Relaxed crystal structures

NiCr2S4 (Fd-3m), relaxed in r2SCAN:
{"group": "Fd-3m", "origin": 2, "cell": {"a": 9.796}, "sites": [["Ni", "8a", 0.125, 0.125, 0.125], ["Cr", "16d", 0.5, 0.5, 0.5], ["S", "32e", 0.2562, 0.2562, 0.2562]]}
